Relaxed structures from a DFT study of Ir(acac)(CO)2 adsorbed on Al/Ir-terminated IrAl(110)

They can include metastable forms and reference structures, such as a clean host or a free molecule. Learned potentials proposed many of the starting structures, and made any amorphous part.

A slab (Al56C7H7Ir57O4), relaxed in rev-vdW-DF2 with the first 56 atoms held:
131
Lattice="14.7277 0 0 -4.9092 12.1497 0 0 0 25" pbc="T T F"
Al 3.682 0 6
Al 11.046 0 6
Ir 1.227 0.868 6
Ir 8.591 0.868 6
Al 6.137 1.736 6
Al 13.5 1.736 6
Ir 3.682 2.603 6
Ir 11.046 2.603 6
Al 1.227 3.471 6
Al 8.591 3.471 6
Ir -1.227 4.339 6
Ir 6.137 4.339 6
Al 3.682 5.207 6
Al 11.046 5.207 6
Ir 1.227 6.075 6
Ir 8.591 6.075 6
Al -1.227 6.943 6
Al 6.137 6.943 6
Ir 3.682 7.811 6
Ir 11.046 7.811 6
Al 1.227 8.678 6
Al 8.591 8.678 6
Ir -1.227 9.546 6
Ir 6.137 9.546 6
Al -3.682 10.414 6
Al 3.682 10.414 6
Ir 1.227 11.282 6
Ir 8.591 11.282 6
Al 0 0 8.126
Al 7.364 0 8.126
Ir 4.909 0.868 8.126
Ir 12.273 0.868 8.126
Al 2.455 1.736 8.126
Al 9.819 1.736 8.126
Ir 0 2.603 8.126
Ir 7.364 2.603 8.126
Al 4.909 3.471 8.126
Al 12.273 3.471 8.126
Ir 2.455 4.339 8.126
Ir 9.819 4.339 8.126
Al 0 5.207 8.126
Al 7.364 5.207 8.126
Ir -2.455 6.075 8.126
Ir 4.909 6.075 8.126
Al 2.455 6.943 8.126
Al 9.819 6.943 8.126
Ir 0 7.811 8.126
Ir 7.364 7.811 8.126
Al -2.455 8.678 8.126
Al 4.909 8.678 8.126
Ir 2.455 9.546 8.126
Ir 9.819 9.546 8.126
Al 0 10.414 8.126
Al 7.364 10.414 8.126
Ir -2.455 11.282 8.126
Ir 4.909 11.282 8.126
Al 11.058 0.019 10.233
Ir 1.224 0.863 10.191
Ir 8.585 0.878 10.181
Ir 3.673 2.605 10.189
Ir 11.047 2.614 10.191
Ir -1.227 4.344 10.194
Ir 6.125 4.349 10.181
Ir 1.233 6.079 10.21
Ir 8.582 6.119 10.199
Ir 11.042 7.818 10.199
Ir -1.23 9.547 10.195
Ir 6.14 9.537 10.214
Ir 1.249 11.242 10.233
Ir 8.59 11.28 10.196
Al 3.678 0 10.263
Al 6.13 1.735 10.253
Al 13.5 1.738 10.268
Al 1.217 3.466 10.255
Al 8.598 3.481 10.259
Al 3.671 5.197 10.284
Al 11.043 5.218 10.253
Al -1.238 6.938 10.258
Al 6.133 6.942 10.304
Ir 3.671 7.819 10.285
Al 1.222 8.666 10.271
Al 8.59 8.687 10.289
Al -3.687 10.412 10.257
Al 3.687 10.424 10.286
Ir 4.956 11.387 12.233
Ir 4.898 0.873 12.262
Ir 12.259 0.879 12.269
Ir -0.003 2.602 12.27
Ir 7.353 2.613 12.258
Ir 2.416 4.299 12.272
Ir 9.849 4.359 12.265
Ir 12.258 6.07 12.27
Ir -0.034 7.81 12.253
Ir 9.823 9.559 12.28
Ir -2.486 11.284 12.267
Al 7.371 0.079 12.447
Al 7.428 5.158 12.385
Ir 4.983 5.992 12.372
Ir 7.307 7.764 12.406
Al 4.924 8.803 12.427
Al 14.705 0.02 12.518
Al 2.44 1.712 12.518
Al 9.823 1.801 12.533
Al 4.891 3.443 12.468
Al 12.286 3.467 12.526
Al -0.032 5.19 12.502
Al 2.457 6.866 12.507
Al 9.805 6.963 12.525
Al -2.475 8.668 12.511
Ir 2.402 9.648 12.468
Al -0.079 10.437 12.466
Al 7.399 10.43 12.474
O 5.057 8.632 14.257
C 5.812 6.313 14.448
C 6.232 7.763 14.351
C 2.51 10.081 14.38
H 6.708 5.693 14.617
Ir 3.07 8.085 14.663
O 2.439 10.892 15.243
C 1.367 7.734 15.256
H 5.671 3.849 15.418
C 4.796 5.832 15.357
H 7.371 9.289 15.394
C 7.065 8.243 15.528
H 7.97 7.63 15.639
O 0.335 7.518 15.732
O 3.775 6.487 15.762
H 3.978 3.963 16.027
C 4.951 4.47 15.969
H 6.466 8.172 16.456
H 5.324 4.596 17

A slab (Al56C7H7Ir57O4), relaxed in rev-vdW-DF2 with the first 56 atoms held:
131
Lattice="14.7277 0 0 -4.9092 12.1497 0 0 0 25" pbc="T T F"
Al 3.682 0 6
Al 11.046 0 6
Ir 1.227 0.868 6
Ir 8.591 0.868 6
Al 6.137 1.736 6
Al 13.5 1.736 6
Ir 3.682 2.603 6
Ir 11.046 2.603 6
Al 1.227 3.471 6
Al 8.591 3.471 6
Ir -1.227 4.339 6
Ir 6.137 4.339 6
Al 3.682 5.207 6
Al 11.046 5.207 6
Ir 1.227 6.075 6
Ir 8.591 6.075 6
Al -1.227 6.943 6
Al 6.137 6.943 6
Ir 3.682 7.811 6
Ir 11.046 7.811 6
Al 1.227 8.678 6
Al 8.591 8.678 6
Ir -1.227 9.546 6
Ir 6.137 9.546 6
Al -3.682 10.414 6
Al 3.682 10.414 6
Ir 1.227 11.282 6
Ir 8.591 11.282 6
Al 0 0 8.126
Al 7.364 0 8.126
Ir 4.909 0.868 8.126
Ir 12.273 0.868 8.126
Al 2.455 1.736 8.126
Al 9.819 1.736 8.126
Ir 0 2.603 8.126
Ir 7.364 2.603 8.126
Al 4.909 3.471 8.126
Al 12.273 3.471 8.126
Ir 2.455 4.339 8.126
Ir 9.819 4.339 8.126
Al 0 5.207 8.126
Al 7.364 5.207 8.126
Ir -2.455 6.075 8.126
Ir 4.909 6.075 8.126
Al 2.455 6.943 8.126
Al 9.819 6.943 8.126
Ir 0 7.811 8.126
Ir 7.364 7.811 8.126
Al -2.455 8.678 8.126
Al 4.909 8.678 8.126
Ir 2.455 9.546 8.126
Ir 9.819 9.546 8.126
Al 0 10.414 8.126
Al 7.364 10.414 8.126
Ir -2.455 11.282 8.126
Ir 4.909 11.282 8.126
Ir 8.585 0.872 10.201
Ir 3.689 2.593 10.216
Ir 11.043 2.596 10.194
Ir -1.23 4.325 10.193
Ir 6.14 4.332 10.193
Al 3.702 5.231 10.232
Ir 1.222 6.088 10.175
Ir 8.59 6.068 10.191
Ir 3.687 7.82 10.19
Ir 11.045 7.8 10.19
Al 8.579 8.671 10.247
Ir -1.247 9.567 10.198
Ir 6.14 9.551 10.194
Ir 1.216 11.318 10.209
Ir 8.603 11.287 10.207
Ir 1.236 0.842 10.287
Al 6.129 1.73 10.306
Al 13.5 1.728 10.284
Al 1.218 3.482 10.261
Al 8.588 3.464 10.259
Al 11.037 5.196 10.26
Al -1.23 6.938 10.258
Al 6.139 6.945 10.266
Al 1.232 8.688 10.261
Al -3.685 10.408 10.281
Al 3.682 10.425 10.254
Al -1.233 12.14 10.323
Al 6.133 12.145 10.262
Ir 2.477 4.469 12.216
Ir 9.787 9.501 12.243
Ir 12.252 0.845 12.275
Al 2.433 1.89 12.344
Ir 7.374 2.611 12.287
Ir -0.048 2.688 12.31
Ir 9.8 4.322 12.269
Ir 12.259 6.044 12.268
Ir 4.914 6.085 12.271
Ir 0.016 7.785 12.262
Ir 7.368 7.808 12.269
Ir 2.498 9.551 12.267
Ir 4.901 11.276 12.271
Ir 4.846 0.783 12.427
Al 4.951 3.49 12.44
Al 0.094 10.337 12.436
Al 7.359 0.011 12.52
Al 9.815 1.718 12.52
Al 12.221 3.455 12.5
Al -0.006 5.239 12.472
Al 7.359 5.226 12.52
Al 9.803 6.904 12.506
Al 2.48 7.002 12.542
Al -2.451 8.564 12.466
Al 4.937 8.674 12.531
Al 7.343 10.401 12.508
Ir -2.357 11.051 12.458
Al 9.777 12.134 12.578
O 2.719 1.969 14.157
O 0.657 0.171 14.347
C 3.763 0.963 14.339
C -3.168 11.396 14.463
C -1.782 11.771 14.47
H 10.217 9.758 14.928
Ir 0.819 2.116 15.011
H -1.139 11.045 14.98
C -3.603 10.236 15.33
H 5.087 2.328 15.376
H -2.813 9.477 15.414
C 4.619 1.347 15.531
C 1.094 3.85 15.597
H 5.416 0.609 15.693
C 13.835 2.14 15.708
O 1.258 4.921 15.997
O 12.777 2.159 16.167
H -3.836 10.621 16.339
H 3.988 1.396 16.439

A slab (Al56C7H7Ir57O4), relaxed in rev-vdW-DF2 with the first 56 atoms held:
131
Lattice="14.7277 0 0 -4.9092 12.1497 0 0 0 25" pbc="T T F"
Al 3.682 0 6
Al 11.046 0 6
Ir 1.227 0.868 6
Ir 8.591 0.868 6
Al 6.137 1.736 6
Al 13.5 1.736 6
Ir 3.682 2.603 6
Ir 11.046 2.603 6
Al 1.227 3.471 6
Al 8.591 3.471 6
Ir -1.227 4.339 6
Ir 6.137 4.339 6
Al 3.682 5.207 6
Al 11.046 5.207 6
Ir 1.227 6.075 6
Ir 8.591 6.075 6
Al -1.227 6.943 6
Al 6.137 6.943 6
Ir 3.682 7.811 6
Ir 11.046 7.811 6
Al 1.227 8.678 6
Al 8.591 8.678 6
Ir -1.227 9.546 6
Ir 6.137 9.546 6
Al -3.682 10.414 6
Al 3.682 10.414 6
Ir 1.227 11.282 6
Ir 8.591 11.282 6
Al 0 0 8.126
Al 7.364 0 8.126
Ir 4.909 0.868 8.126
Ir 12.273 0.868 8.126
Al 2.455 1.736 8.126
Al 9.819 1.736 8.126
Ir 0 2.603 8.126
Ir 7.364 2.603 8.126
Al 4.909 3.471 8.126
Al 12.273 3.471 8.126
Ir 2.455 4.339 8.126
Ir 9.819 4.339 8.126
Al 0 5.207 8.126
Al 7.364 5.207 8.126
Ir -2.455 6.075 8.126
Ir 4.909 6.075 8.126
Al 2.455 6.943 8.126
Al 9.819 6.943 8.126
Ir 0 7.811 8.126
Ir 7.364 7.811 8.126
Al -2.455 8.678 8.126
Al 4.909 8.678 8.126
Ir 2.455 9.546 8.126
Ir 9.819 9.546 8.126
Al 0 10.414 8.126
Al 7.364 10.414 8.126
Ir -2.455 11.282 8.126
Ir 4.909 11.282 8.126
Ir 1.225 0.864 10.189
Ir 8.608 0.85 10.248
Ir 3.673 2.605 10.184
Ir 11.045 2.602 10.192
Ir -1.229 4.336 10.19
Ir 6.161 4.307 10.213
Ir 1.227 6.076 10.198
Ir 8.601 6.064 10.19
Ir 3.648 7.845 10.24
Ir 11.053 7.813 10.19
Ir -1.216 9.539 10.196
Ir 6.129 9.574 10.221
Ir 1.254 11.243 10.225
Ir 8.597 11.284 10.193
Al -1.244 12.137 10.235
Al 11.068 0.006 10.28
Al 6.133 1.741 10.283
Al 13.505 1.737 10.255
Al 1.22 3.468 10.267
Al 8.592 3.469 10.305
Al 3.676 5.202 10.258
Al 11.054 5.212 10.262
Al -1.226 6.938 10.26
Al 6.142 6.935 10.263
Al 1.221 8.67 10.308
Al 8.603 8.674 10.256
Al -3.676 10.411 10.263
Al 3.683 10.411 10.256
Ir 4.822 0.839 12.234
Al 7.281 0.079 12.312
Ir 12.311 0.884 12.273
Ir -0.014 2.591 12.27
Ir 2.437 4.33 12.276
Ir 9.859 4.364 12.282
Ir 4.904 6.036 12.26
Ir -2.44 6.079 12.274
Ir -0.022 7.78 12.285
Ir 7.406 7.799 12.26
Ir 9.84 9.534 12.268
Ir -2.459 11.283 12.27
Al 9.875 1.767 12.396
Ir 7.322 2.629 12.437
Al 4.854 3.458 12.424
Al 4.98 8.553 12.436
Ir 4.988 11.163 12.408
Al 2.407 1.732 12.511
Al 12.3 3.494 12.529
Al -0.014 5.176 12.53
Al 7.381 5.236 12.465
Al 2.441 6.893 12.501
Al 9.855 6.952 12.527
Al -2.461 8.676 12.529
Ir 2.506 9.53 12.51
Al -0.05 10.379 12.46
Al 7.453 10.401 12.465
Al -4.883 12.141 12.526
C 5.137 10.797 14.351
C 2.507 9.523 14.494
Ir 3.23 11.477 14.461
C 7.054 2.36 14.784
H 6.688 3.362 15.025
O 6.346 0.083 15.247
C 6.097 1.329 15.193
C 8.418 2.163 15.21
O 8.994 1.02 15.279
H 8.882 4.268 15.326
O 5.83 10.466 15.258
H 4.448 2.727 15.378
O 2.274 8.918 15.484
H 4.023 0.994 15.628
H 10.274 3.168 15.605
C 4.788 1.764 15.784
C 9.198 3.314 15.767
H 4.937 1.89 16.871
H 9.017 3.35 16.856

A slab (Al56C7H7Ir57O4), relaxed in rev-vdW-DF2 with the first 56 atoms held:
131
Lattice="14.7277 0 0 -4.9092 12.1497 0 0 0 25" pbc="T T F"
Al 3.682 0 6
Al 11.046 0 6
Ir 1.227 0.868 6
Ir 8.591 0.868 6
Al 6.137 1.736 6
Al 13.5 1.736 6
Ir 3.682 2.603 6
Ir 11.046 2.603 6
Al 1.227 3.471 6
Al 8.591 3.471 6
Ir -1.227 4.339 6
Ir 6.137 4.339 6
Al 3.682 5.207 6
Al 11.046 5.207 6
Ir 1.227 6.075 6
Ir 8.591 6.075 6
Al -1.227 6.943 6
Al 6.137 6.943 6
Ir 3.682 7.811 6
Ir 11.046 7.811 6
Al 1.227 8.678 6
Al 8.591 8.678 6
Ir -1.227 9.546 6
Ir 6.137 9.546 6
Al -3.682 10.414 6
Al 3.682 10.414 6
Ir 1.227 11.282 6
Ir 8.591 11.282 6
Al 0 0 8.126
Al 7.364 0 8.126
Ir 4.909 0.868 8.126
Ir 12.273 0.868 8.126
Al 2.455 1.736 8.126
Al 9.819 1.736 8.126
Ir 0 2.603 8.126
Ir 7.364 2.603 8.126
Al 4.909 3.471 8.126
Al 12.273 3.471 8.126
Ir 2.455 4.339 8.126
Ir 9.819 4.339 8.126
Al 0 5.207 8.126
Al 7.364 5.207 8.126
Ir -2.455 6.075 8.126
Ir 4.909 6.075 8.126
Al 2.455 6.943 8.126
Al 9.819 6.943 8.126
Ir 0 7.811 8.126
Ir 7.364 7.811 8.126
Al -2.455 8.678 8.126
Al 4.909 8.678 8.126
Ir 2.455 9.546 8.126
Ir 9.819 9.546 8.126
Al 0 10.414 8.126
Al 7.364 10.414 8.126
Ir -2.455 11.282 8.126
Ir 4.909 11.282 8.126
Ir 1.24 0.833 10.227
Ir 8.58 0.872 10.198
Ir 3.712 2.578 10.231
Ir 11.037 2.603 10.194
Ir -1.238 4.345 10.189
Ir 6.137 4.342 10.196
Ir 1.227 6.075 10.184
Ir 8.591 6.079 10.193
Al -1.237 6.94 10.249
Ir 3.69 7.808 10.187
Ir 11.043 7.819 10.198
Ir -1.256 9.589 10.237
Ir 6.138 9.554 10.193
Al 3.687 10.42 10.247
Ir 1.196 11.321 10.236
Ir 8.588 11.284 10.197
Al 3.68 0.003 10.263
Al 11.04 0.004 10.269
Al 6.143 1.744 10.296
Al 13.49 1.739 10.255
Al 1.222 3.478 10.264
Al 8.59 3.476 10.258
Al 3.684 5.216 10.257
Al 11.04 5.208 10.272
Al 6.14 6.949 10.27
Al 1.231 8.673 10.258
Al 8.587 8.68 10.257
Al -3.695 10.409 10.292
Ir -0.022 7.766 12.246
Ir 2.507 9.55 12.245
Ir 12.258 0.888 12.273
Ir -0.046 2.622 12.26
Ir 7.382 2.631 12.278
Ir 9.798 4.337 12.273
Ir 2.456 4.384 12.262
Ir 4.906 6.092 12.275
Ir 12.267 6.078 12.278
Ir 7.375 7.828 12.272
Ir 9.784 9.534 12.276
Ir 4.901 11.28 12.274
Al 2.37 1.855 12.425
Al 0.076 10.307 12.387
Al 7.384 0.019 12.467
Al 14.655 0.014 12.473
Ir 4.837 0.928 12.466
Al 9.822 1.735 12.516
Al 4.92 3.539 12.483
Al 12.243 3.49 12.522
Al -0.008 5.195 12.511
Al 7.363 5.242 12.521
Al 9.813 6.925 12.519
Al 2.448 6.969 12.501
Al -2.483 8.664 12.468
Al 4.935 8.68 12.514
Al 7.337 10.43 12.52
Ir -2.501 11.379 12.451
C 4.661 1.139 14.433
C -2.664 11.656 14.408
Ir -0.651 11.272 14.516
O -3.394 11.881 15.315
O 4.731 1.886 15.35
O -1.265 9.555 15.424
H -1.45 6.899 15.473
H 3.658 10.286 15.535
O 1.15 11.155 15.463
C -0.478 8.711 16.009
C 1.605 10.089 16.037
C 0.881 8.912 16.272
C -1.154 7.43 16.395
C 3.042 10.194 16.447
H 1.413 8.098 16.762
H -2.078 7.651 16.949
H -0.504 6.782 16.993
H 3.375 9.324 17.023
H 3.195 11.113 17.031
